Relaxed structures from a DFT study of Cu on Ge's site at the 30° Shockley partial in Ge (Fd-3m)

They can include metastable forms and reference structures, such as a clean host or a free molecule. Learned potentials proposed many of the starting structures, and made any amorphous part.

The defect in the dipole's cell (CuGe575, charge -3, net moment 0.1 μB), relaxed in r2SCAN with forces of up to 0.13 eV/Å left:
576
Lattice="21.4749 -19.7064 0.976 20.3655 19.7064 -0.8394 0 0 16.0607" pbc="T T T"
Ge 12.514 9.422 -0.335
Ge 28.778 10.247 -0.282
Ge 17.228 6.144 -0.159
Ge 26.507 6.954 -0.187
Ge 26.478 9.404 -0.195
Ge 14.854 10.235 -0.21
Ge 14.879 12.705 -0.191
Ge 17.283 3.685 -0.088
Ge 24.259 3.681 -0.075
Ge 24.199 6.137 -0.13
Ge 19.55 6.957 -0.13
Ge 19.528 9.417 -0.146
Ge 21.849 10.233 -0.143
Ge 21.853 12.692 -0.114
Ge 17.218 13.521 -0.124
Ge 24.169 13.513 -0.142
Ge 17.276 15.984 -0.05
Ge 24.204 15.971 -0.077
Ge 21.953 2.861 -0.048
Ge 19.616 16.812 -0.023
Ge 19.754 -0.417 0.089
Ge 15.201 0.403 0.076
Ge 22.053 0.405 0.066
Ge 12.936 -0.432 0.157
Ge 12.971 -2.903 0.287
Ge 26.898 -2.855 0.265
Ge 29.329 -6.949 0.425
Ge 10.748 -6.306 0.457
Ge 31.665 -6.093 0.536
Ge 10.741 -3.9 0.458
Ge 31.665 -3.603 0.469
Ge 8.41 -7.028 0.583
Ge 6.141 -2.894 0.701
Ge 34.031 -2.821 0.875
Ge 6.201 -0.409 0.875
Ge 3.945 0.429 0.972
Ge 41.283 -0.42 1.104
Ge 38.998 0.423 1.156
Ge 4.231 2.887 1.194
Ge 34.242 -0.363 1.32
Ge 6.6 3.687 1.275
Ge 6.646 6.154 1.364
Ge 34.525 3.749 1.461
Ge 34.565 6.191 1.516
Ge 8.995 6.941 1.579
Ge 11.348 10.268 1.646
Ge 32.196 3.037 1.714
Ge 13.713 6.134 1.749
Ge 29.957 7.021 1.671
Ge 29.935 9.453 1.707
Ge 9.6 -0.654 1.794
Ge 11.436 2.808 1.752
Ge 13.754 3.669 1.836
Ge 27.67 6.151 1.818
Ge 16.042 6.957 1.833
Ge 16.031 9.421 1.809
Ge 25.318 10.225 1.821
Ge 25.314 12.675 1.845
Ge 18.464 2.862 1.944
Ge 25.411 2.869 1.948
Ge 20.777 3.679 1.949
Ge 27.7 3.694 1.877
Ge 20.718 6.136 1.889
Ge 23.032 6.952 1.877
Ge 23.006 9.408 1.862
Ge 18.36 10.238 1.858
Ge 18.375 12.7 1.886
Ge 20.701 13.519 1.903
Ge 30.092 -0.381 2.01
Ge 25.563 0.412 2.02
Ge 20.751 15.979 1.975
Ge 23.074 16.809 1.956
Ge 16.291 -0.421 2.137
Ge 23.262 -0.415 2.064
Ge 11.75 0.382 2.139
Ge 18.591 0.407 2.094
Ge 18.743 -16.809 2.167
Ge 21.072 -15.988 2.158
Ge 21.128 -13.529 2.236
Ge 21.071 -3.691 2.21
Ge 16.423 -2.877 2.226
Ge 23.383 -2.871 2.214
Ge 16.508 -12.699 2.291
Ge 23.456 -12.71 2.256
Ge 16.517 -10.248 2.324
Ge 23.477 -10.247 2.29
Ge 18.828 -9.425 2.286
Ge 25.807 -9.431 2.341
Ge 18.811 -6.97 2.276
Ge 25.801 -6.966 2.321
Ge 14.171 -6.169 2.344
Ge 21.124 -6.148 2.266
Ge 14.13 -3.715 2.292
Ge 28.091 -3.672 2.319
Ge 11.893 -9.469 2.448
Ge 28.129 -6.14 2.405
Ge 9.582 -3.011 2.432
Ge 30.411 -2.808 2.402
Ge 32.231 0.678 2.356
Ge 30.493 -10.28 2.51
Ge 11.881 -7.03 2.478
Ge 32.844 -6.953 2.575
Ge 7.256 -6.218 2.61
Ge 7.276 -3.779 2.653
Ge 35.192 -6.158 2.781
Ge 7.578 0.377 2.798
Ge 35.232 -3.688 2.862
Ge 37.603 -2.89 2.943
Ge 2.828 -0.424 2.972
Ge 0.544 0.419 3.028
Ge 37.884 -0.43 3.16
Ge 35.624 0.404 3.249
Ge 7.805 2.825 3.262
Ge 35.68 2.891 3.417
Ge 10.177 6.079 3.622
Ge 33.423 7 3.554
Ge 10.175 3.583 3.686
Ge 31.102 3.887 3.719
Ge 31.079 6.294 3.697
Ge 12.512 6.937 3.729
Ge 12.517 9.421 3.682
Ge 28.786 10.246 3.741
Ge 26.508 6.967 3.829
Ge 26.478 9.418 3.822
Ge 14.854 10.242 3.803
Ge 14.873 12.715 3.828
Ge 14.951 2.852 3.887
Ge 28.868 2.899 3.883
Ge 17.273 3.676 3.929
Ge 17.221 6.135 3.857
Ge 24.201 6.14 3.887
Ge 19.543 6.955 3.886
Ge 19.527 9.415 3.867
Ge 21.847 10.235 3.872
Ge 21.86 12.695 3.897
Ge 17.214 13.522 3.897
Ge 24.179 13.515 3.87
Ge 24.226 15.975 3.932
Ge 28.915 0.425 4.003
Ge 21.948 2.864 3.974
Ge 24.248 3.683 3.95
Ge 17.264 15.984 3.977
Ge 19.604 16.811 3.998
Ge 19.799 -0.414 4.092
Ge 26.648 -0.406 4.086
Ge 15.076 0.4 4.125
Ge 22.097 0.408 4.069
Ge 22.212 -16.814 4.157
Ge 17.623 -15.985 4.209
Ge 24.553 -15.988 4.184
Ge 17.596 -3.698 4.233
Ge 24.565 -3.692 4.247
Ge 19.898 -2.871 4.206
Ge 12.769 -0.46 4.235
Ge 17.66 -13.527 4.28
Ge 24.615 -13.526 4.267
Ge 19.976 -12.707 4.256
Ge 26.956 -12.714 4.337
Ge 19.989 -10.247 4.29
Ge 15.361 -9.43 4.343
Ge 22.309 -9.427 4.295
Ge 15.343 -6.979 4.339
Ge 22.293 -6.968 4.284
Ge 17.648 -6.153 4.286
Ge 24.615 -6.152 4.313
Ge 12.972 -2.907 4.31
Ge 26.88 -2.856 4.288
Ge 13.061 -10.275 4.426
Ge 26.985 -10.244 4.363
Ge 29.336 -6.944 4.44
Ge 29.325 -9.428 4.488
Ge 10.698 -6.177 4.483
Ge 31.676 -6.088 4.541
Ge 10.683 -3.714 4.491
Ge 31.686 -3.593 4.477
Ge 8.402 -7.016 4.606
Ge 6.184 -2.92 4.704
Ge 6.398 -0.455 4.819
Ge 34.078 -2.849 4.875
Ge 4.096 0.411 4.935
Ge 32.31 0.645 4.921
Ge 34.451 -0.414 5.241
Ge 41.225 -0.422 5.161
Ge 38.94 0.415 5.232
Ge 4.253 2.881 5.195
Ge 6.615 3.678 5.268
Ge 6.656 6.149 5.368
Ge 34.581 3.769 5.461
Ge 34.581 6.207 5.541
Ge 32.284 2.992 5.619
Ge 9.002 6.94 5.588
Ge 29.957 7.019 5.748
Ge 29.938 9.455 5.743
Ge 11.347 10.274 5.659
Ge 11.407 2.791 5.784
Ge 13.703 6.122 5.77
Ge 27.664 6.157 5.836
Ge 16.036 6.949 5.847
Ge 16.029 9.414 5.821
Ge 25.313 10.226 5.839
Ge 30.27 -0.354 5.939
Ge 13.74 3.65 5.858
Ge 27.711 3.702 5.893
Ge 20.717 6.137 5.901
Ge 23.029 6.955 5.891
Ge 23.002 9.409 5.876
Ge 18.36 10.232 5.872
Ge 18.379 12.694 5.898
Ge 25.307 12.676 5.867
Ge 20.707 13.517 5.914
Ge 18.462 2.861 5.956
Ge 25.417 2.873 5.966
Ge 20.77 3.681 5.966
Ge 20.76 15.977 5.983
Ge 23.086 16.809 5.961
Ge 16.328 -0.424 6.102
Ge 23.23 -0.415 6.114
Ge 18.618 0.407 6.078
Ge 25.52 0.415 6.092
Ge 18.748 -16.816 6.202
Ge 21.075 -15.986 6.183
Ge 21.069 -3.691 6.228
Ge 16.427 -2.88 6.233
Ge 23.38 -2.87 6.235
Ge 21.128 -13.526 6.258
Ge 16.523 -12.691 6.307
Ge 23.455 -12.703 6.276
Ge 16.521 -10.241 6.342
Ge 23.48 -10.24 6.307
Ge 18.832 -9.422 6.304
Ge 18.81 -6.967 6.297
Ge 25.808 -6.956 6.337
Ge 21.122 -6.147 6.285
Ge 14.136 -3.719 6.314
Ge 28.108 -3.654 6.333
Ge 11.577 0.357 6.26
Ge 11.895 -9.471 6.441
Ge 25.811 -9.423 6.358
Ge 11.884 -7.033 6.441
Ge 14.177 -6.173 6.354
Ge 28.141 -6.127 6.416
Ge 30.442 -2.792 6.407
Ge 30.494 -10.279 6.524
Ge 32.837 -6.944 6.595
Ge 7.244 -6.211 6.634
Ge 9.549 -2.997 6.582
Ge 7.251 -3.778 6.703
Ge 35.185 -6.156 6.806
Ge 35.225 -3.685 6.902
Ge 2.897 -0.422 6.929
Ge 7.389 0.414 6.923
Ge 37.587 -2.883 6.972
Ge 0.612 0.417 7
Ge 37.746 -0.412 7.226
Ge 9.529 -0.645 7.258
Ge 35.447 0.447 7.34
Ge 7.762 2.847 7.297
Ge 35.651 2.916 7.458
Ge 10.166 6.083 7.642
Ge 33.432 7 7.584
Ge 10.152 3.589 7.708
Ge 31.177 3.691 7.72
Ge 31.136 6.155 7.706
Ge 12.505 6.938 7.745
Ge 12.514 9.422 7.695
Ge 26.5 6.962 7.849
Ge 26.474 9.412 7.835
Ge 14.855 10.233 7.815
Ge 28.769 10.265 7.75
Ge 14.88 12.701 7.837
Ge 14.968 2.852 7.902
Ge 28.881 2.905 7.898
Ge 17.282 3.685 7.944
Ge 17.227 6.144 7.872
Ge 24.193 6.139 7.9
Ge 19.549 6.959 7.902
Ge 19.527 9.418 7.885
Ge 21.847 10.235 7.89
Ge 21.852 12.694 7.917
Ge 17.22 13.518 7.906
Ge 24.168 13.515 7.89
Ge 29.084 0.455 7.973
Ge 21.947 2.862 7.984
Ge 24.251 3.685 7.967
Ge 17.279 15.98 7.985
Ge 24.203 15.972 7.955
Ge 19.62 16.809 8.007
Ge 19.753 -0.417 8.121
Ge 26.776 -0.4 8.069
Ge 15.202 0.403 8.106
Ge 22.052 0.406 8.102
Ge 22.238 -16.817 8.166
Ge 17.61 -15.989 8.232
Ge 24.574 -15.988 8.188
Ge 19.891 -2.872 8.224
Ge 12.936 -0.431 8.187
Ge 17.653 -13.528 8.305
Ge 24.624 -13.527 8.276
Ge 19.972 -12.707 8.275
Ge 26.964 -12.721 8.346
Ge 19.991 -10.247 8.307
Ge 22.311 -9.425 8.312
Ge 22.3 -6.964 8.298
Ge 17.638 -6.152 8.304
Ge 24.623 -6.144 8.328
Ge 17.589 -3.696 8.25
Ge 24.576 -3.683 8.261
Ge 12.971 -2.902 8.318
Ge 26.898 -2.854 8.305
Ge 13.047 -10.258 8.447
Ge 26.988 -10.248 8.377
Ge 15.357 -9.436 8.364
Ge 15.333 -6.984 8.358
Ge 29.324 -9.428 8.502
Ge 29.331 -6.942 8.458
Ge 10.747 -6.302 8.489
Ge 10.741 -3.896 8.488
Ge 31.672 -3.583 8.507
Ge 8.407 -7.015 8.611
Ge 31.665 -6.08 8.562
Ge 6.14 -2.891 8.733
Ge 34.047 -2.822 8.904
Ge 6.2 -0.406 8.907
Ge 3.943 0.429 9.004
Ge 41.292 -0.424 9.134
Ge 39.009 0.418 9.194
Ge 4.229 2.888 9.226
Ge 6.599 3.687 9.306
Ge 34.257 -0.372 9.354
Ge 6.645 6.155 9.395
Ge 34.561 3.743 9.519
Ge 34.575 6.188 9.576
Ge 8.995 6.941 9.609
Ge 29.965 7.018 9.711
Ge 29.939 9.453 9.721
Ge 11.345 10.273 9.673
Ge 9.599 -0.653 9.825
Ge 11.434 2.809 9.785
Ge 32.249 3.006 9.782
Ge 13.712 6.135 9.78
Ge 27.677 6.152 9.84
Ge 16.029 9.423 9.841
Ge 13.755 3.669 9.867
Ge 27.744 3.7 9.931
Ge 20.719 6.137 9.919
Ge 16.041 6.958 9.863
Ge 23.033 6.954 9.911
Ge 23.006 9.409 9.893
Ge 18.359 10.238 9.89
Ge 25.318 10.226 9.855
Ge 18.372 12.701 9.919
Ge 25.314 12.676 9.876
Ge 20.7 13.519 9.935
Ge 18.466 2.863 9.976
Ge 25.441 2.873 9.97
Ge 20.779 3.68 9.982
Ge 20.75 15.978 10.009
Ge 23.074 16.808 9.988
Ge 23.269 -0.411 10.097
Ge 30.114 -0.367 10.07
Ge 18.592 0.408 10.126
Ge 25.571 0.416 10.066
Ge 18.767 -16.815 10.208
Ge 21.086 -15.988 10.186
Ge 21.076 -3.689 10.24
Ge 23.388 -2.868 10.248
Ge 16.292 -0.42 10.167
Ge 11.749 0.382 10.168
Ge 21.133 -13.528 10.27
Ge 16.514 -12.697 10.331
Ge 23.459 -12.708 10.287
Ge 23.479 -10.246 10.321
Ge 18.831 -9.423 10.319
Ge 18.814 -6.968 10.307
Ge 21.126 -6.146 10.298
Ge 14.131 -3.713 10.322
Ge 16.424 -2.876 10.256
Ge 16.521 -10.246 10.36
Ge 25.808 -9.429 10.372
Ge 25.802 -6.964 10.353
Ge 14.173 -6.167 10.376
Ge 28.129 -6.137 10.438
Ge 28.1 -3.67 10.356
Ge 30.418 -2.799 10.446
Ge 32.271 0.64 10.425
Ge 30.491 -10.279 10.541
Ge 11.895 -9.463 10.486
Ge 11.882 -7.025 10.508
Ge 9.582 -3.01 10.463
Ge 32.839 -6.947 10.607
Ge 7.256 -6.217 10.643
Ge 7.276 -3.778 10.685
Ge 35.191 -6.166 10.806
Ge 7.576 0.377 10.831
Ge 35.236 -3.705 10.891
Ge 37.604 -2.892 10.974
Ge 2.826 -0.425 11.005
Ge 0.541 0.417 11.064
Ge 37.883 -0.433 11.192
Ge 35.63 0.408 11.286
Ge 7.8 2.826 11.296
Ge 35.692 2.896 11.493
Ge 33.418 7.001 11.606
Ge 10.171 3.584 11.719
Ge 10.174 6.081 11.654
Ge 31.088 6.245 11.709
Ge 12.514 9.424 11.712
Ge 12.51 6.939 11.759
Ge 26.484 9.413 11.849
Ge 14.851 10.244 11.835
Ge 28.795 10.232 11.769
Ge 14.951 2.854 11.92
Ge 28.959 2.918 11.924
Ge 31.245 3.852 11.853
Ge 17.22 6.138 11.889
Ge 24.212 6.138 11.913
Ge 19.544 6.955 11.918
Ge 26.52 6.961 11.862
Ge 19.527 9.415 11.899
Ge 21.848 10.234 11.904
Ge 14.868 12.717 11.861
Ge 21.859 12.694 11.93
Ge 17.21 13.523 11.93
Ge 24.179 13.513 11.902
Ge 21.965 2.865 11.999
Ge 17.275 3.677 11.96
Ge 24.271 3.681 11.976
Ge 17.26 15.985 12.011
Ge 24.225 15.973 11.965
Ge 19.599 16.812 12.03
Ge 19.804 -0.412 12.123
Ge 26.683 -0.397 12.121
Ge 22.104 0.409 12.101
Ge 28.949 0.449 12.067
Ge 22.209 -16.816 12.192
Ge 17.627 -15.987 12.234
Ge 24.549 -15.988 12.217
Ge 19.902 -2.868 12.236
Ge 15.076 0.401 12.155
Ge 17.664 -13.53 12.319
Ge 24.613 -13.527 12.299
Ge 19.976 -12.706 12.287
Ge 19.991 -10.247 12.322
Ge 22.31 -9.427 12.326
Ge 22.296 -6.967 12.313
Ge 24.617 -6.15 12.345
Ge 17.652 -6.15 12.317
Ge 17.6 -3.696 12.263
Ge 24.575 -3.689 12.277
Ge 12.972 -2.905 12.341
Ge 26.889 -2.852 12.324
Ge 12.769 -0.458 12.266
Ge 26.953 -12.715 12.368
Ge 26.983 -10.246 12.394
Ge 15.363 -9.425 12.377
Ge 15.347 -6.976 12.37
Ge 13.067 -10.277 12.457
Ge 29.322 -9.43 12.519
Ge 29.334 -6.947 12.472
Ge 10.7 -6.177 12.514
Ge 10.683 -3.714 12.521
Ge 31.685 -3.593 12.526
Ge 8.407 -7.027 12.632
Ge 31.669 -6.084 12.574
Ge 6.184 -2.924 12.738
Ge 34.082 -2.863 12.896
Ge 6.396 -0.458 12.852
Ge 4.094 0.409 12.967
Ge 32.357 0.792 12.988
Ge 34.406 -0.434 13.243
Ge 41.216 -0.422 13.197
Ge 4.247 2.878 13.227
Ge 38.928 0.416 13.267
Ge 6.608 3.678 13.3
Ge 34.395 3.712 13.433
Ge 6.653 6.149 13.399
Ge 34.586 6.146 13.566
Ge 8.999 6.94 13.62
Cu 32.242 2.963 13.725
Ge 11.344 10.274 13.69
Ge 11.404 2.793 13.817
Ge 13.702 6.124 13.801
Ge 29.983 6.992 13.776
Ge 29.946 9.429 13.769
Ge 13.738 3.652 13.889
Ge 27.748 3.693 13.923
Ge 20.722 6.137 13.931
Ge 27.683 6.147 13.864
Ge 16.035 6.951 13.879
Ge 23.037 6.951 13.919
Ge 16.027 9.417 13.854
Ge 23.006 9.406 13.906
Ge 18.359 10.233 13.903
Ge 25.319 10.22 13.869
Ge 18.377 12.695 13.929
Ge 25.309 12.67 13.897
Ge 20.705 13.518 13.945
Ge 30.358 -0.35 13.964
Ge 18.469 2.863 13.986
Ge 25.447 2.875 13.991
Ge 20.781 3.68 13.991
Ge 20.757 15.978 14.014
Ge 23.084 16.809 13.992
Ge 16.328 -0.423 14.132
Ge 23.243 -0.412 14.143
Ge 18.619 0.408 14.107
Ge 25.535 0.417 14.119
Ge 18.734 -16.813 14.237
Ge 21.063 -15.99 14.217
Ge 21.123 -13.531 14.289
Ge 16.505 -12.689 14.332
Ge 23.448 -12.709 14.307
Ge 23.475 -10.248 14.337
Ge 18.833 -9.417 14.334
Ge 18.815 -6.963 14.327
Ge 21.127 -6.144 14.315
Ge 14.136 -3.719 14.344
Ge 21.075 -3.687 14.258
Ge 16.427 -2.879 14.262
Ge 23.386 -2.867 14.263
Ge 11.576 0.358 14.291
Ge 16.526 -10.241 14.371
Ge 25.803 -9.433 14.39
Ge 25.803 -6.969 14.366
Ge 14.177 -6.173 14.383
Ge 28.13 -6.14 14.447
Ge 28.112 -3.673 14.363
Ge 11.896 -9.474 14.47
Ge 11.886 -7.037 14.471
Ge 30.431 -2.792 14.455
Ge 30.492 -10.28 14.555
Ge 32.834 -6.947 14.624
Ge 9.55 -2.999 14.613
Ge 7.249 -6.224 14.663
Ge 7.254 -3.787 14.733
Ge 35.18 -6.155 14.843
Ge 35.218 -3.685 14.932
Ge 37.577 -2.876 15.003
Ge 2.894 -0.423 14.961
Ge 0.608 0.417 15.032
Ge 7.389 0.413 14.954
Ge 9.528 -0.646 15.288
Ge 37.714 -0.402 15.26
Ge 35.407 0.46 15.34
Ge 7.759 2.847 15.326
Ge 35.576 2.936 15.42
Ge 31.203 3.65 15.638
Ge 33.407 6.982 15.583
Ge 10.147 3.59 15.742
Ge 10.165 6.083 15.672
Ge 31.119 6.105 15.758
Ge 12.504 6.939 15.776
Ge 14.969 2.853 15.931
Ge 29.099 0.469 15.958
Ge 28.909 2.929 15.953
Ge 26.795 -0.398 16.095
Ge 22.228 -16.816 16.199
Ge 24.567 -15.991 16.222
Ge 17.562 -15.993 16.256
Ge 17.643 -13.533 16.323
Ge 24.621 -13.529 16.306
Ge 19.963 -12.71 16.303
Ge 19.988 -10.249 16.336
Ge 22.308 -9.427 16.341
Ge 22.299 -6.966 16.328
Ge 17.637 -6.152 16.333
Ge 17.589 -3.696 16.28
Ge 24.576 -3.684 16.29
Ge 19.891 -2.872 16.252
Ge 26.962 -12.724 16.378
Ge 26.986 -10.252 16.406
Ge 15.352 -9.438 16.389
Ge 15.332 -6.987 16.388
Ge 24.622 -6.147 16.356
Ge 13.046 -10.275 16.472
Ge 29.322 -9.432 16.533
